Relaxed point defects in HgCd3S8Li8 (Cmm2)

Each is one defect in a periodic cell, named by the atoms that it adds and removes. Nearby atoms may have rearranged, and its site needn't be the most stable one. Unless it was free, the lattice is the bulk crystal's, which may come from another functional.

Hg in place of one S atom (Cd12Hg5Li32S31, charge -2), loosely relaxed in r2SCAN+rVV10:
80
Lattice="8.0988 -8.1197 0 -8.0988 -8.1197 0 0 0 -11.7047" pbc="T T T"
Hg 0.117 -8.209 -11.659
Cd -4.343 -8.007 -11.672
S -1.985 -8.104 -10.342
S -1.992 -12.156 -10.201
S 2.184 -8.163 -10.183
S 6.167 -8.085 -10.243
S -2.052 -4.045 -10.207
S 1.984 -4.003 -10.224
S 1.982 -12.411 -10.099
Cd -4.9 -6.694 -9.388
Cd 2.03 -10.279 -8.769
Cd -2.014 -10.059 -8.772
Hg -7.388 -7.807 -8.811
Cd 2.01 -6.088 -8.76
Cd -6.029 -10.139 -8.708
Cd 6.034 -10.091 -8.735
Cd -1.943 -6.116 -8.744
Cd 5.937 -6.086 -8.728
S -0.01 -10.113 -7.161
S -4.035 -10.135 -7.128
S 4.021 -10.132 -7.126
S 0.021 -6.113 -7.125
S 3.969 -6.065 -7.101
S -0.213 -14.169 -7.015
S -3.954 -6.068 -7.048
S -0.093 -2.116 -7.016
Li 1.972 -14.192 -5.881
Li 4.036 -12.164 -5.891
Li -0.059 -12.131 -5.902
Li -4.069 -8.103 -5.85
Li -0.013 -8.126 -5.854
Li 4.011 -8.116 -5.87
Li 4.016 -4.035 -5.868
Li 7.99 -8.115 -5.753
Li -0.049 -4.112 -5.833
Li -2.029 -10.13 -5.691
Li 2.008 -10.125 -5.724
Li -2.022 -6.115 -5.671
Li 2.008 -6.092 -5.68
Li 1.973 -2.016 -5.664
Li 6.021 -10.169 -5.644
Li 5.978 -6.085 -5.633
S 1.996 -12.146 -4.466
S -2.108 -12.126 -4.388
S -6.123 -8.105 -4.389
S -2.023 -8.133 -4.351
S 1.985 -8.114 -4.367
S -2.067 -4.091 -4.389
S 2.016 -4.073 -4.394
S 5.982 -8.127 -4.325
Li -0.04 -12.161 -3.132
Li 4.006 -12.181 -3.079
Li -4.091 -8.086 -3.053
Li -0.026 -4.09 -3.09
Li 1.954 -14.158 -2.96
Li -0.018 -8.13 -2.97
Li 3.989 -8.118 -3.027
Li 4.005 -4.015 -3.01
Li 1.985 -10.168 -2.904
Li 5.999 -10.196 -2.878
Li -2.027 -6.077 -2.86
Li 1.984 -6.073 -2.861
Li 6.001 -6.037 -2.873
Li 1.961 -2.032 -2.856
Li -2.051 -10.137 -2.833
Li 8.022 -8.111 -2.846
S -0.082 -14.072 -1.783
S -0.1 -2.168 -1.769
S -4.08 -6.038 -1.747
S -0.001 -10.2 -1.642
S -4.085 -10.092 -1.616
S 3.983 -10.139 -1.627
S -0.008 -6.095 -1.611
S 3.988 -6.076 -1.605
Cd 0.064 -12.271 -0.053
Hg -7.129 -8.171 -0.057
Cd -0.062 -4.011 -0.079
Hg 3.939 -12.212 -0.01
Hg -3.998 -12.115 -0.009
Cd 4.194 -8.123 -0.035

Hg in place of one S atom (Cd12Hg5Li32S31, charge -4), loosely relaxed in r2SCAN+rVV10:
80
Lattice="8.0988 -8.1197 0 -8.0988 -8.1197 0 0 0 -11.7047" pbc="T T T"
Hg 3.856 -12.325 -11.665
Hg 0.257 -8.121 -11.685
Cd -4.255 -8.12 -11.563
Hg 3.856 -3.895 -11.648
Hg -7.126 -8.125 -11.508
S -1.818 -8.121 -10.333
S -2.082 -12.232 -10.211
S 2.298 -8.132 -10.211
S 6.26 -8.121 -10.249
S -2.102 -4.011 -10.209
S 1.801 -12.122 -10.144
S 1.786 -4.148 -10.135
Cd -5.077 -9.881 -9.563
Cd -5.066 -6.377 -9.56
Cd -2.042 -10.118 -8.775
Cd -2.04 -6.124 -8.777
Cd 1.987 -10.133 -8.707
Cd 6.05 -10.091 -8.713
Cd 6.051 -6.152 -8.713
Cd 1.986 -6.135 -8.705
Hg -6.954 -8.125 -8.433
S -0.033 -10.115 -7.112
S 3.993 -10.126 -7.1
S -0.035 -6.127 -7.111
S 3.992 -6.113 -7.101
S -3.96 -10.179 -7.028
S -3.96 -6.058 -7.03
S -0.236 -14.195 -6.947
S -0.237 -2.045 -6.945
Li 1.963 -14.225 -5.919
Li -0.082 -12.158 -5.876
Li 4.03 -12.173 -5.87
Li -4.058 -8.119 -5.876
Li -0.082 -4.082 -5.875
Li 4.029 -4.065 -5.87
Li 1.962 -2.014 -5.917
Li -0.057 -8.12 -5.837
Li 4 -8.119 -5.832
Li -2.048 -10.142 -5.663
Li 1.984 -10.138 -5.712
Li 7.92 -8.119 -5.679
Li -2.048 -6.098 -5.663
Li 1.984 -6.1 -5.711
Li 5.969 -10.144 -5.588
Li 5.97 -6.094 -5.589
S -2.091 -12.152 -4.353
S 1.996 -12.151 -4.448
S -6.149 -8.118 -4.425
S 1.967 -8.119 -4.368
S -2.091 -4.087 -4.353
S 1.996 -4.087 -4.447
S -2.031 -8.119 -4.346
S 5.943 -8.118 -4.246
Li -0.027 -12.162 -3.115
Li -4.122 -8.115 -3.078
Li -0.028 -4.078 -3.115
Li 1.951 -14.188 -2.988
Li 3.996 -12.204 -3.036
Li -0.043 -8.121 -2.985
Li 3.949 -8.115 -2.983
Li 3.996 -4.034 -3.032
Li 1.95 -2.048 -2.989
Li 1.983 -10.17 -2.892
Li -2.061 -10.144 -2.872
Li -2.064 -6.093 -2.871
Li 1.983 -6.067 -2.888
Li 6 -10.201 -2.831
Li 8.035 -8.119 -2.765
Li 6 -6.036 -2.828
S -0.058 -14.072 -1.773
S -4.105 -10.124 -1.758
S -4.108 -6.106 -1.751
S -0.06 -2.168 -1.775
S -0.024 -10.157 -1.668
S -0.028 -6.089 -1.67
S 3.971 -10.16 -1.605
S 3.971 -6.073 -1.601
Cd -0.09 -12.233 -0.085
Cd 4.318 -8.115 -0.056
Cd -0.102 -4.011 -0.084

Hg in place of one S atom (Cd12Hg5Li32S31, charge +1, atomic moments summing to 0.5 μB), loosely relaxed in r2SCAN+rVV10:
80
Lattice="8.0988 -8.1197 0 -8.0988 -8.1197 0 0 0 -11.7047" pbc="T T T"
Hg -4.068 -12.148 -11.698
Hg -4 -4.042 -11.698
Hg 0.019 -7.927 -11.634
Cd 0.004 -11.54 -11.536
S -2.012 -12.175 -10.196
S 2.009 -12.174 -10.21
S -6.041 -8.187 -10.153
S 2.065 -8.15 -10.206
S 6.075 -8.188 -10.187
S -2.051 -8.145 -10.208
S -2.008 -4.085 -10.179
S 2 -4.085 -10.202
Cd 2.047 -10.153 -8.664
Cd -2.058 -10.149 -8.66
Cd -6.09 -6.111 -8.726
Cd -2.041 -6.124 -8.68
Cd 2.032 -6.117 -8.692
Cd 6.088 -6.133 -8.733
Cd -2.039 -2.066 -8.66
Cd 2.027 -2.094 -8.657
S -0.003 -14.211 -7.143
S 4.042 -10.169 -7.082
S -4.061 -10.15 -7.083
S -0.004 -10.147 -7.122
S -4.083 -6.088 -7.128
S -0.003 -6.106 -7.126
S 4.068 -6.09 -7.14
S -0.007 -2.043 -7.101
Li -0.015 -12.184 -5.905
Li -4.069 -8.108 -5.88
Li -0.008 -8.121 -5.88
Li 4.041 -8.116 -5.89
Li 8.086 -8.117 -5.896
Li -4.067 -4.08 -5.86
Li -0.009 -4.08 -5.895
Li 4.039 -4.071 -5.877
Li -2.009 -14.209 -5.762
Li 1.998 -14.211 -5.714
Li -2.031 -10.136 -5.671
Li 2.013 -10.149 -5.657
Li -2.037 -6.096 -5.679
Li 2.034 -6.098 -5.68
Li -2.023 -2.05 -5.659
Li 2.007 -2.042 -5.649
S -2.031 -12.176 -4.38
S -2.066 -8.105 -4.372
S 2.031 -8.109 -4.371
S 6.085 -8.115 -4.362
S -2.074 -4.089 -4.369
S 2.04 -4.087 -4.372
S 1.968 -12.191 -4.341
S -6.139 -8.11 -4.333
Li -0.049 -11.938 -3.081
Li 4.052 -8.152 -3.055
Li -4.093 -8.125 -3.056
Li -0.016 -8.021 -3.087
Li 5.907 -6.076 -3.133
Li -0.014 -4.148 -3.135
Li -4.049 -12.154 -3.014
Li 4.001 -12.18 -3.01
Li -6.053 -6.086 -3.002
Li -0.04 -0.257 -3.043
Li -2.087 -10.078 -2.872
Li 2.011 -10.092 -2.863
Li -2.087 -2.118 -2.861
Li 2.011 -2.107 -2.856
Li -2.111 -6.094 -2.831
Li 2.069 -6.095 -2.831
S -0.043 -9.968 -1.694
S -0.025 -6.077 -1.657
S -0.043 -2.236 -1.695
S -4.083 -10.136 -1.621
S 4.008 -10.145 -1.621
S -4.181 -6.106 -1.602
S 4.145 -6.107 -1.605
Hg -0.205 -14.041 -1.225
Hg 0.072 -0.27 -0.061
Cd -4.062 -8.13 -0.027
Cd 4.086 -8.141 -0.027
Cd -0.007 -4.134 -0.008

Hg in place of one S atom (Cd12Hg5Li32S31, charge +3, atomic moments summing to 0.6 μB), relaxed in r2SCAN+rVV10:
80
Lattice="8.0988 -8.1197 0 -8.0988 -8.1197 0 0 0 -11.7047" pbc="T T T"
S 2.044 -12.078 -10.344
S 2.043 -4.163 -10.345
S -1.98 -12.139 -10.225
S 2.067 -8.121 -10.207
S -1.979 -4.1 -10.225
S -1.992 -8.122 -10.13
S 5.962 -8.121 -10.096
Hg -7.467 -8.121 -9.029
Cd 5.911 -10.287 -8.702
Cd -1.977 -10.167 -8.678
Cd 1.998 -10.114 -8.705
Cd -1.978 -6.073 -8.678
Cd 1.998 -6.127 -8.706
Cd 5.911 -5.953 -8.702
Cd 2.173 -13.705 -8.577
Cd 2.173 -2.537 -8.578
S 0.009 -14.246 -7.218
S 0.009 -1.996 -7.218
S 0.016 -10.188 -7.117
S 4.003 -10.179 -7.103
S -4.029 -10.133 -7.121
S -4.03 -6.108 -7.121
S 0.016 -6.053 -7.117
S 4.003 -6.062 -7.103
Li -4.047 -8.12 -5.88
Li 0.009 -8.12 -5.902
Li 3.998 -8.12 -5.898
Li -4.052 -12.165 -5.839
Li 0.007 -12.185 -5.845
Li 8.09 -8.12 -5.801
Li -4.052 -4.075 -5.839
Li 0.007 -4.056 -5.845
Li -1.976 -10.161 -5.661
Li 5.996 -10.133 -5.663
Li -1.977 -6.079 -5.661
Li 5.996 -6.108 -5.663
Li 2.003 -10.163 -5.634
Li -6.033 -10.128 -5.635
Li -6.034 -6.113 -5.635
Li 2.003 -6.077 -5.634
S -2.02 -12.203 -4.391
S 2.011 -12.212 -4.363
S -6.101 -8.12 -4.387
S -2.043 -8.12 -4.4
S 2.011 -8.12 -4.374
S 6.089 -8.12 -4.394
S -2.02 -4.038 -4.391
S 2.011 -4.029 -4.363
Li -0.013 -12.151 -3.078
Li 4.046 -12.16 -3.055
Li -8.091 -8.12 -3.064
Li -4.08 -8.12 -3.144
Li -0.02 -8.12 -3.068
Li 4.052 -8.12 -3.118
Li -0.013 -4.089 -3.078
Li 4.046 -4.08 -3.055
Li 2.003 -14.227 -2.87
Li -2.058 -10.153 -2.906
Li 2 -10.135 -2.852
Li -2.057 -6.088 -2.906
Li 2 -6.106 -2.852
Li 6.079 -6.094 -2.893
Li -2.02 -2.027 -2.893
Li 2.003 -2.013 -2.869
S 4.058 -10.12 -1.655
S 4.058 -6.12 -1.655
S -0.001 -14.211 -1.595
S -4.085 -10.134 -1.641
S -0.053 -10.147 -1.644
S -4.085 -6.107 -1.641
S -0.052 -6.093 -1.644
S -0.001 -2.029 -1.594
Cd -3.528 -8.121 -0.293
Hg 7.685 -8.12 -0.209
Hg -3.929 -12.209 -0.096
Cd -0.014 -12.141 -0.081
Cd 3.976 -8.12 -0.101
Cd -0.014 -4.099 -0.081
Hg -3.929 -4.032 -0.096
Hg 0.067 -8.12 -0.038

Hg in place of one S atom (Cd12Hg5Li32S31, charge -1, atomic moments summing to 0.6 μB), relaxed in r2SCAN+rVV10:
80
Lattice="8.0988 -8.1197 0 -8.0988 -8.1197 0 0 0 -11.7047" pbc="T T T"
Hg 0.056 -8.164 -11.697
S -2.067 -8.102 -10.302
S 6.291 -8.089 -10.277
S 1.987 -4.085 -10.256
S 1.985 -12.315 -10.173
S -1.996 -12.162 -10.189
S 2.132 -8.181 -10.226
S -2.049 -4.034 -10.203
Cd -5.075 -6.467 -9.474
Cd 2.016 -10.244 -8.737
Cd -2.032 -10.088 -8.746
Cd 6.017 -10.069 -8.746
Cd -1.933 -6.092 -8.741
Cd 2.013 -6.144 -8.749
Cd 5.957 -6.115 -8.735
Cd 2.026 -2.197 -8.664
Hg -7.277 -7.887 -8.632
S -0.022 -10.12 -7.157
S -4.06 -10.154 -7.132
S 4.019 -10.132 -7.132
S -3.996 -6.091 -7.145
S 0.018 -6.108 -7.13
S 3.977 -6.079 -7.112
S -0.214 -14.18 -7.013
S -0.114 -2.121 -7.012
Li 1.957 -14.195 -5.873
Li 4.023 -12.185 -5.921
Li -0.061 -12.139 -5.887
Li -4.087 -8.109 -5.891
Li -0.021 -8.123 -5.862
Li 4.005 -8.117 -5.865
Li 4.016 -4.049 -5.861
Li -0.049 -4.122 -5.813
Li -2.042 -10.145 -5.687
Li 2.003 -10.127 -5.706
Li 7.977 -8.118 -5.729
Li -2.041 -6.113 -5.708
Li 2.01 -6.09 -5.674
Li 5.998 -10.171 -5.633
Li 5.977 -6.095 -5.624
Li 1.972 -2.017 -5.65
S 1.997 -12.155 -4.456
S -2.095 -12.144 -4.372
S -6.124 -8.101 -4.393
S -2.041 -8.128 -4.383
S 1.977 -8.113 -4.365
S -2.065 -4.091 -4.388
S 2.009 -4.07 -4.375
S 5.986 -8.132 -4.316
Li -0.028 -12.19 -3.108
Li 4.012 -12.162 -3.088
Li -4.084 -8.088 -3.084
Li -0.026 -4.044 -3.063
Li 1.97 -14.163 -2.957
Li -0.035 -8.125 -2.998
Li 3.985 -8.103 -3.031
Li 4.012 -4.036 -3.01
Li 1.977 -10.157 -2.887
Li 6.026 -10.165 -2.851
Li -2.051 -10.145 -2.859
Li 8.032 -8.111 -2.887
Li -2.032 -6.075 -2.895
Li 1.974 -2.031 -2.855
Li 1.976 -6.078 -2.844
Li 6.017 -6.063 -2.841
S -0.05 -14.127 -1.724
S -4.064 -6.035 -1.742
S -0.062 -2.096 -1.687
S -0.025 -10.184 -1.63
S -4.07 -10.098 -1.626
S 3.993 -10.111 -1.635
S -0.037 -6.088 -1.61
S 3.991 -6.088 -1.592
Cd 0.013 -12.256 -0.065
Hg 4.001 -12.155 -0.062
Cd -0.064 -4.012 -0.075
Hg -3.978 -12.121 -0.026
Hg -7.001 -8.12 -0.044
Cd 4.237 -8.116 -0.001
Cd -4.246 -8.018 -0.025

Hg in place of one S atom (Cd12Hg5Li32S31, charge -3, atomic moments summing to 0.6 μB), loosely relaxed in r2SCAN+rVV10:
80
Lattice="8.0988 -8.1197 0 -8.0988 -8.1197 0 0 0 -11.7047" pbc="T T T"
Hg 3.936 -12.251 -11.692
Hg 0.204 -8.122 -11.683
Hg 3.936 -3.987 -11.691
Cd -4.318 -8.12 -11.638
Hg -7.206 -8.121 -11.542
S -1.886 -8.121 -10.356
S -2.05 -12.191 -10.22
S 2.224 -8.122 -10.183
S 6.214 -8.121 -10.247
S -2.052 -4.047 -10.219
S 1.904 -12.276 -10.131
S 1.904 -3.969 -10.13
Cd -5.116 -9.71 -9.458
Cd -5.115 -6.534 -9.456
Cd -1.986 -10.105 -8.775
Cd -1.986 -6.135 -8.774
Cd 2.014 -10.205 -8.743
Cd 6.027 -10.108 -8.717
Cd 6.027 -6.131 -8.717
Cd 2.014 -6.04 -8.744
Hg -7.16 -8.121 -8.429
S -3.965 -10.166 -7.084
S -0.007 -10.126 -7.132
S 3.99 -10.14 -7.103
S -3.965 -6.074 -7.083
S -0.007 -6.115 -7.132
S 3.99 -6.101 -7.104
S -0.239 -14.196 -6.945
S -0.239 -2.045 -6.945
Li 1.961 -14.223 -5.899
Li -0.077 -12.154 -5.871
Li 4.025 -12.186 -5.886
Li -4.056 -8.12 -5.882
Li -0.034 -8.12 -5.855
Li -0.077 -4.087 -5.871
Li 4.025 -4.054 -5.886
Li 1.961 -2.017 -5.899
Li 3.997 -8.12 -5.847
Li -2.039 -10.135 -5.682
Li 1.996 -10.142 -5.711
Li -2.039 -6.106 -5.682
Li 1.996 -6.098 -5.711
Li 5.959 -10.15 -5.588
Li 7.916 -8.12 -5.649
Li 5.959 -6.09 -5.588
S 1.998 -12.162 -4.447
S -2.101 -12.135 -4.361
S -6.132 -8.12 -4.423
S -2.028 -8.12 -4.352
S 1.966 -8.12 -4.367
S -2.101 -4.105 -4.361
S 1.998 -4.078 -4.447
S 5.939 -8.12 -4.249
Li -0.034 -12.162 -3.113
Li -4.113 -8.12 -3.076
Li -0.034 -4.079 -3.113
Li 1.949 -14.19 -2.973
Li 3.99 -12.21 -3.039
Li -0.037 -8.12 -2.976
Li 3.946 -8.119 -2.996
Li 3.99 -4.03 -3.039
Li 1.95 -2.05 -2.972
Li 1.974 -10.174 -2.893
Li -2.059 -10.146 -2.851
Li -2.059 -6.095 -2.851
Li 1.974 -6.066 -2.893
Li 5.998 -10.201 -2.835
Li 8.031 -8.12 -2.773
Li 5.998 -6.039 -2.835
S -0.065 -14.074 -1.775
S -0.065 -2.167 -1.774
S -4.109 -10.131 -1.704
S -4.109 -6.109 -1.704
S -0.016 -10.169 -1.638
S 3.966 -10.155 -1.611
S -0.017 -6.073 -1.638
S 3.966 -6.085 -1.611
Cd -0.024 -12.255 -0.065
Cd -0.024 -3.987 -0.065
Cd 4.246 -8.119 -0.033

Hg in place of one Li atom (Cd12Hg5Li31S32, charge +1), loosely relaxed in r2SCAN+rVV10:
80
Lattice="8.0988 -8.1197 0 -8.0988 -8.1197 0 0 0 -11.7047" pbc="T T T"
S -1.999 -12.167 -10.221
S 2.005 -12.166 -10.224
S -6.047 -8.154 -10.233
S 6.053 -8.15 -10.241
S -2.045 -8.101 -10.24
S 2.055 -8.104 -10.232
S -1.996 -4.055 -10.201
S 2.001 -4.047 -10.212
Cd -2.123 -10.124 -8.784
Cd 2.148 -10.126 -8.787
Cd -5.953 -6.107 -8.784
Cd 5.977 -6.117 -8.787
Cd -1.992 -6.086 -8.707
Cd 2.016 -6.078 -8.711
Cd -1.99 -2.027 -8.709
Cd 2.015 -2.037 -8.708
S 0.004 -14.396 -7.253
S 0.005 -9.958 -7.259
S -4.049 -10.149 -7.127
S 4.065 -10.149 -7.125
S -4.032 -6.087 -7.122
S 0.009 -6.1 -7.114
S 4.049 -6.087 -7.126
S 0.009 -2.016 -7.117
Hg 0.023 -12.179 -6.13
Li -4.044 -8.12 -5.882
Li 4.054 -8.117 -5.884
Li -4.005 -4.058 -5.886
Li 0.004 -4.057 -5.894
Li 4.015 -4.058 -5.889
Li 0.002 -8.069 -5.793
Li 0.001 -0.049 -5.792
Li -6.068 -10.148 -5.671
Li -2.056 -10.108 -5.692
Li 2.081 -10.103 -5.691
Li -6.012 -6.133 -5.685
Li -2.006 -6.088 -5.669
Li 2.032 -6.088 -5.671
Li 6.044 -6.13 -5.693
Li -2.007 -2.029 -5.671
S -2.061 -12.179 -4.376
S 2.064 -12.178 -4.366
S -6.081 -8.117 -4.363
S -2.022 -8.121 -4.366
S 2.018 -8.121 -4.365
S 6.076 -8.117 -4.366
S -2.025 -4.058 -4.377
S 2.023 -4.058 -4.379
Li -0.003 -12.18 -3.063
Li -4.051 -8.12 -3.07
Li 4.047 -8.119 -3.071
Li 0 -4.059 -3.073
Li -0.003 -8.114 -3.003
Li -3.989 -4.059 -2.989
Li 3.994 -4.059 -2.997
Li -0.005 -0.004 -3.002
Li 6.066 -10.146 -2.863
Li -2.032 -6.092 -2.863
Li 2.006 -6.088 -2.864
Li 6.059 -6.115 -2.851
Li 2.006 -2.03 -2.862
Li -2.039 -10.122 -2.848
Li 2.012 -10.124 -2.846
Li -6.088 -6.12 -2.842
S -0.018 -14.19 -1.633
S -0.016 -10.168 -1.632
S -4.067 -10.143 -1.636
S 4.034 -10.144 -1.634
S -4.064 -6.094 -1.636
S -0.016 -6.073 -1.631
S 4.032 -6.095 -1.639
S -0.017 -2.045 -1.629
Cd 0.007 -12.18 -0.053
Cd -4.044 -8.12 -0.074
Cd 4.056 -8.119 -0.072
Hg -8.086 -8.127 -0.012
Hg 0.017 -8.115 -0.014
Hg -4.01 -4.059 -0.003
Cd 0.003 -4.059 -0.047
Hg 4.037 -4.06 -0.007

Cd in place of one S atom (Cd13Hg4Li32S31, charge +2), loosely relaxed in r2SCAN+rVV10:
80
Lattice="8.0988 -8.1197 0 -8.0988 -8.1197 0 0 0 -11.7047" pbc="T T T"
Hg -7.051 -8.125 -11.611
S 2.034 -4.186 -10.352
S 2.034 -12.055 -10.348
S -1.994 -12.152 -10.208
S -2.002 -8.119 -10.184
S 2.116 -8.115 -10.247
S 6.133 -8.119 -10.17
S -1.991 -4.091 -10.207
Cd -7.711 -8.118 -8.971
Cd 5.787 -10.19 -8.78
Cd 5.786 -6.049 -8.779
Cd 2.174 -13.774 -8.667
Cd -1.997 -10.146 -8.699
Cd 1.969 -10.096 -8.713
Cd -1.996 -6.094 -8.698
Cd 1.969 -6.139 -8.713
Cd 2.175 -2.46 -8.674
S 0.007 -14.277 -7.268
S 0.008 -1.963 -7.27
S -0.009 -10.183 -7.115
S 3.966 -10.182 -7.077
S -4.054 -10.12 -7.138
S -4.053 -6.122 -7.137
S -0.008 -6.057 -7.115
S 3.966 -6.06 -7.078
Li -0.012 -12.209 -5.87
Li -4.068 -8.121 -5.872
Li -0.017 -8.12 -5.889
Li 3.975 -8.121 -5.877
Li -0.011 -4.031 -5.872
Li -4.07 -12.153 -5.846
Li 8.076 -8.12 -5.769
Li -4.069 -4.088 -5.845
Li -1.997 -10.165 -5.666
Li -6.062 -10.113 -5.668
Li 5.989 -10.131 -5.674
Li -6.062 -6.129 -5.666
Li -1.997 -6.076 -5.666
Li 5.988 -6.11 -5.673
Li 1.975 -10.165 -5.634
Li 1.975 -6.077 -5.634
S -2.027 -12.208 -4.39
S 2.001 -12.22 -4.391
S -6.116 -8.121 -4.379
S -2.063 -8.12 -4.407
S 1.975 -8.12 -4.368
S 6.069 -8.12 -4.394
S -2.027 -4.033 -4.39
S 2.001 -4.022 -4.392
Li -0.002 -12.23 -3.055
Li 4.033 -12.149 -3.064
Li -4.092 -8.121 -3.126
Li 4.024 -8.12 -3.11
Li 4.033 -4.093 -3.065
Li -0.002 -4.013 -3.056
Li -0.052 -8.12 -3.048
Li 8.066 -8.121 -2.961
Li 1.974 -14.21 -2.881
Li -2.068 -10.163 -2.903
Li 1.965 -10.148 -2.853
Li -2.068 -6.079 -2.902
Li 1.965 -6.094 -2.852
Li 1.974 -2.032 -2.882
Li 6.088 -10.111 -2.837
Li 6.088 -6.13 -2.836
S 4.023 -10.125 -1.669
S 4.023 -6.115 -1.668
S 0.018 -14.278 -1.561
S -0.08 -10.171 -1.637
S -4.112 -10.126 -1.641
S -4.111 -6.115 -1.64
S -0.079 -6.07 -1.636
S 0.018 -1.967 -1.563
Cd -3.779 -8.122 -0.167
Hg -3.923 -12.216 -0.102
Cd -0.029 -12.225 -0.099
Hg 0.124 -8.121 -0.065
Cd 4.17 -8.119 -0.083
Hg -3.923 -4.024 -0.1
Cd -0.03 -4.019 -0.099

Cd in place of one S atom (Cd13Hg4Li32S31, charge +4), relaxed in r2SCAN+rVV10:
80
Lattice="8.0988 -8.1197 0 -8.0988 -8.1197 0 0 0 -11.7047" pbc="T T T"
Hg -4.892 -11.308 -11.659
Cd 5.281 -5.592 -11.549
Hg 0.046 -0.569 -11.42
Cd 0.055 -11.436 -11.337
S 6.022 -7.912 -10.327
S 2.062 -12.263 -10.23
S -5.952 -8.207 -10.23
S 2.047 -8.247 -10.201
S -1.984 -7.993 -10.249
S -2.059 -3.919 -10.197
S -2.04 -11.989 -10.08
S 1.807 -4.147 -10.062
Cd 2.076 -10.275 -8.652
Cd 6.054 -10.014 -8.677
Cd -5.985 -6.157 -8.715
Cd -1.952 -5.955 -8.7
Cd -6.045 -10.16 -8.583
Cd -2.046 -9.803 -8.554
Cd 2.127 -6.289 -8.631
Cd -1.886 -14.072 -8.55
S -3.984 -6.138 -7.159
S 0.067 -6.121 -7.154
S 0.116 -14.258 -7.128
S -4.029 -10.194 -7.072
S 0.014 -10.184 -7.145
S 4.077 -10.144 -7.115
S 4.132 -6.104 -7.116
S -0.012 -2.021 -7.147
Li 0.059 -12.223 -5.952
Li -8.058 -8.142 -5.925
Li -4 -8.146 -5.895
Li 0.037 -8.148 -5.9
Li 4.075 -8.126 -5.895
Li -3.986 -4.095 -5.946
Li 0.024 -4.083 -5.941
Li -5.985 -6.108 -5.751
Li 4.081 -4.101 -5.848
Li -1.921 -14.268 -5.723
Li -1.976 -10.214 -5.651
Li 2.056 -10.145 -5.683
Li -1.96 -6.146 -5.693
Li 2.057 -6.089 -5.675
Li -1.995 -2.083 -5.688
Li 2.04 -2.046 -5.659
S 2.036 -12.213 -4.411
S -2.007 -8.172 -4.374
S 6.148 -8.173 -4.391
S -6.076 -8.118 -4.371
S 2.056 -8.131 -4.385
S -1.982 -4.107 -4.406
S 2.082 -4.063 -4.36
S -1.963 -12.26 -4.334
Li 0.059 -11.901 -3.233
Li 5.902 -6.192 -3.171
Li 0.042 -4.132 -3.152
Li 0.032 -0.363 -3.225
Li 4.102 -8.296 -3.144
Li -4.036 -8.066 -3.133
Li 0.023 -8.102 -3.087
Li -5.987 -6.09 -3.1
Li -4.018 -4.105 -3.139
Li -4.008 -12.212 -3.015
Li -5.981 -10.173 -2.923
Li -1.946 -10.152 -2.924
Li 2.076 -10.15 -2.911
Li -2.05 -6.112 -2.906
Li 2.003 -6.113 -2.95
Li -1.978 -2.152 -2.897
S 4.1 -10.274 -1.739
S -3.923 -10.076 -1.688
S 0.047 -10.123 -1.674
S 4.047 -6.289 -1.738
S -4.146 -6.094 -1.703
S -0.007 -6.082 -1.694
S 0.079 -2.116 -1.631
Cd 3.92 -8.502 -0.075
Cd -3.943 -7.968 -0.069
Cd -0.147 -4.198 -0.05
Hg -4.005 -4.136 -0.056
Hg 0.071 -7.94 -0.014

Cd in place of one S atom (Cd13Hg4Li32S31, charge -2), loosely relaxed in r2SCAN+rVV10:
80
Lattice="8.0988 -8.1197 0 -8.0988 -8.1197 0 0 0 -11.7047" pbc="T T T"
Cd -4.361 -8.118 -11.676
Hg 0.135 -8.123 -11.658
Hg -7.234 -8.115 -11.605
S -1.984 -8.122 -10.366
S -1.965 -12.167 -10.227
S 6.122 -8.114 -10.165
S -1.967 -4.076 -10.229
S 2.051 -12.472 -10.116
S 2.167 -8.122 -10.13
S 2.053 -3.779 -10.121
Cd -5.32 -9.518 -9.278
Cd -5.296 -6.738 -9.297
Cd 2.031 -10.3 -8.777
Cd -1.97 -10.078 -8.773
Cd -1.972 -6.16 -8.774
Cd 2.029 -5.948 -8.774
Cd 5.931 -10.181 -8.718
Cd 5.928 -6.057 -8.718
Cd -7.648 -8.117 -8.585
S 0.013 -10.149 -7.159
S 0.012 -6.09 -7.159
S -3.963 -10.164 -7.124
S 3.968 -10.155 -7.093
S -3.968 -6.081 -7.128
S 3.968 -6.085 -7.093
S -0.223 -14.246 -7.004
S -0.223 -1.995 -6.998
Li 1.976 -14.234 -5.888
Li -0.065 -12.182 -5.898
Li 4.021 -12.2 -5.891
Li -4.036 -8.121 -5.886
Li -0.007 -8.12 -5.881
Li 3.986 -8.12 -5.851
Li -0.069 -4.058 -5.894
Li 4.022 -4.043 -5.885
Li 1.974 -2.006 -5.883
Li -2.018 -10.137 -5.693
Li 1.986 -10.148 -5.7
Li -2.023 -6.105 -5.695
Li 1.986 -6.09 -5.698
Li 5.965 -10.141 -5.604
Li 7.938 -8.12 -5.62
Li 5.966 -6.1 -5.607
S 1.997 -12.179 -4.453
S -2.092 -12.141 -4.381
S -6.107 -8.12 -4.423
S -2.003 -8.121 -4.358
S 1.973 -8.119 -4.361
S -2.091 -4.099 -4.381
S 1.996 -4.061 -4.449
S 5.947 -8.12 -4.261
Li -0.032 -12.168 -3.113
Li 3.994 -12.211 -3.052
Li -4.08 -8.119 -3.074
Li -0.032 -4.07 -3.11
Li 1.961 -14.193 -2.964
Li -0.014 -8.121 -2.958
Li 3.961 -8.121 -2.997
Li 3.993 -4.027 -3.049
Li 1.961 -2.045 -2.96
Li 1.98 -10.181 -2.887
Li 1.979 -6.059 -2.885
Li -2.032 -10.153 -2.836
Li 6.001 -10.193 -2.835
Li 8.042 -8.118 -2.796
Li -2.032 -6.085 -2.84
Li 6.001 -6.045 -2.839
S -0.062 -14.089 -1.77
S -0.061 -2.148 -1.767
S -4.092 -10.135 -1.688
S -4.092 -6.102 -1.694
S 0.009 -10.193 -1.6
S 3.973 -10.151 -1.594
S 3.974 -6.087 -1.593
S 0.007 -6.05 -1.599
Cd 0.094 -12.293 -0.048
Hg -4.034 -12.128 -0.016
Cd 4.164 -8.12 -0.003
Hg -4.043 -4.118 -0.017
Cd 0.088 -3.95 -0.05
